Relaxed surfaces of Mn4Ir2NiGa (I-4m2)

Miller indices refer to the conventional cell with roughly a = 3.7 Å, c = 15.6 Å. A slab's termination, or an adsorbate's site, needn't be the most stable one. Unless it was free, the lattice is the bulk crystal's, which may come from another functional.

A (001) slab (2 Ga, 4 Ir, 8 Mn and 2 Ni atoms, net moment 1.4 μB), relaxed in r2SCAN with the first 8 atoms held:
16
Lattice="3.7773 0 0 0 3.7773 0 0 0 27.505" pbc="T T F"
Mn 1.889 0 10.899
Mn 0 1.889 10.936
Ir 0 0 12.788
Mn 1.889 1.889 12.83
Ni 1.889 0 14.675
Ga 0 1.889 14.675
Mn 0 0 16.519
Ir 1.889 1.889 16.561
Ga 1.889 0 7.163
Ni 0 1.889 7.239
Ir 0 0 9.047
Mn 1.889 1.889 8.996
Mn 1.889 0 18.449
Mn 0 1.889 18.431
Ir 1.889 1.889 20.207
Mn 0 0 20.47

A (114) slab (5 Ga, 10 Ir, 20 Mn and 5 Ni atoms, net moment 1.5 μB), relaxed in r2SCAN:
40
Lattice="5.3419 0 0 2.6709 9.2198 0 0 0 23.0677" pbc="T T F"
Mn 4 8.452 7.046
Ga 1.444 3.779 7.113
Mn 5.285 6.012 7.104
Mn 6.668 8.451 7.099
Mn 5.357 1.596 7.187
Ir 2.655 6.086 7.25
Ir 2.703 1.512 7.346
Ni 3.998 3.779 7.307
Mn 3.987 6.892 9.314
Mn 6.654 6.862 9.313
Ir 2.664 9.168 9.286
Ga 4.027 2.248 9.446
Ni 1.302 2.261 9.441
Mn 2.661 4.522 9.364
Ir 5.356 4.56 9.374
Mn 5.329 9.191 9.364
Ga 1.322 0.741 11.534
Ni 4.032 0.741 11.534
Mn 4.016 5.339 11.518
Mn 6.687 5.363 11.55
Ir 5.339 7.645 11.488
Mn 2.673 7.669 11.496
Mn 5.344 3.033 11.572
Ir 2.668 3.057 11.58
Ni 3.973 8.441 13.627
Ga 6.698 8.454 13.622
Mn 2.658 1.511 13.704
Ir 2.685 6.142 13.694
Mn 5.331 6.18 13.703
Ir 5.335 1.534 13.782
Mn 1.316 3.81 13.753
Mn 3.983 3.84 13.755
Ir 5.374 9.19 15.721
Ir 5.326 4.616 15.818
Ni 6.669 6.923 15.76
Mn 2.686 9.106 15.881
Mn 1.329 2.25 16.022
Mn 3.998 2.251 15.968
Mn 2.614 4.69 15.964
Ga 4.115 6.923 15.955

A (116) slab (12 Ga, 24 Ir, 48 Mn and 12 Ni atoms, net moment 4.6 μB), relaxed in r2SCAN:
96
Lattice="5.3419 0 0 0 21.9703 0 0 0 25.2826" pbc="T T F"
Ga 4.048 8.677 7.232
Ni 1.244 8.715 7.356
Mn 2.57 10.881 7.533
Mn 2.699 21.725 7.575
Ir 0.038 0.137 7.69
Ir 5.287 10.937 7.706
Mn 1.385 2.33 7.981
Mn 4.044 2.31 8.022
Mn 3.965 13.249 8.021
Mn 1.296 13.27 7.964
Mn 0.053 4.564 8.564
Mn 5.329 15.538 8.569
Ir 2.764 4.507 8.701
Ir 2.688 15.43 8.715
Ga 1.433 6.724 8.865
Ni 4.109 6.772 8.879
Ga 1.41 17.676 8.954
Ni 3.98 17.66 9.126
Mn 5.274 19.918 9.179
Mn 0.014 8.949 9.486
Ir 2.682 8.982 9.469
Ir 2.632 19.898 9.459
Mn 1.328 0.269 9.845
Mn 4.001 0.251 9.841
Mn 1.306 11.279 9.883
Mn 3.97 11.253 9.886
Ir 0.017 2.525 10.33
Ir 5.32 13.513 10.302
Mn 2.682 2.54 10.357
Mn 2.64 13.505 10.38
Ni 1.323 4.781 10.856
Ga 4.06 4.758 10.886
Ni 1.286 15.743 10.914
Ga 4.003 15.724 10.919
Mn 2.7 7.004 11.196
Ir 0.032 7.026 11.273
Mn 2.626 17.955 11.308
Ir 5.324 18.025 11.283
Mn 1.359 9.309 11.746
Mn 1.291 20.259 11.674
Mn 3.976 20.273 11.695
Mn 4.025 9.317 11.755
Ir 2.658 0.567 12.098
Mn 5.335 0.568 12.149
Mn 0.006 11.602 12.163
Ir 2.672 11.557 12.177
Ga 1.321 2.827 12.633
Ni 4.002 2.826 12.637
Ga 1.321 13.839 12.649
Ni 4.002 13.839 12.646
Mn 0.006 5.063 13.12
Ir 2.672 5.109 13.105
Mn 5.335 16.097 13.134
Ir 2.658 16.098 13.185
Mn 4.025 7.349 13.527
Mn 1.359 7.356 13.537
Mn 1.291 18.376 13.609
Mn 3.976 18.363 13.588
Ir 0.032 9.639 14.01
Ir 5.324 20.61 13.999
Mn 2.626 20.681 13.975
Mn 2.7 9.661 14.087
Ni 1.286 0.923 14.368
Ga 4.003 0.942 14.364
Ni 1.323 11.884 14.426
Ga 4.06 11.908 14.396
Mn 2.64 3.161 14.903
Mn 2.682 14.125 14.926
Ir 5.32 3.153 14.981
Ir 0.017 14.14 14.952
Mn 1.306 5.386 15.4
Mn 3.97 5.413 15.397
Mn 1.328 16.396 15.438
Mn 4.001 16.414 15.442
Mn 0.014 7.716 15.796
Ir 2.682 7.683 15.814
Ir 2.632 18.738 15.824
Mn 5.274 18.718 16.104
Ni 3.98 20.975 16.157
Ga 1.41 20.96 16.328
Ga 1.433 9.941 16.417
Ni 4.109 9.893 16.403
Ir 2.688 1.236 16.567
Ir 2.764 12.158 16.582
Mn 5.329 1.127 16.714
Mn 0.053 12.101 16.718
Mn 1.296 3.395 17.318
Mn 3.965 3.416 17.262
Mn 1.385 14.336 17.302
Mn 4.044 14.355 17.261
Ir 5.287 5.728 17.576
Ir 0.038 16.529 17.593
Mn 2.57 5.784 17.75
Mn 2.699 16.911 17.707
Ni 1.244 7.951 17.927
Ga 4.048 7.988 18.051
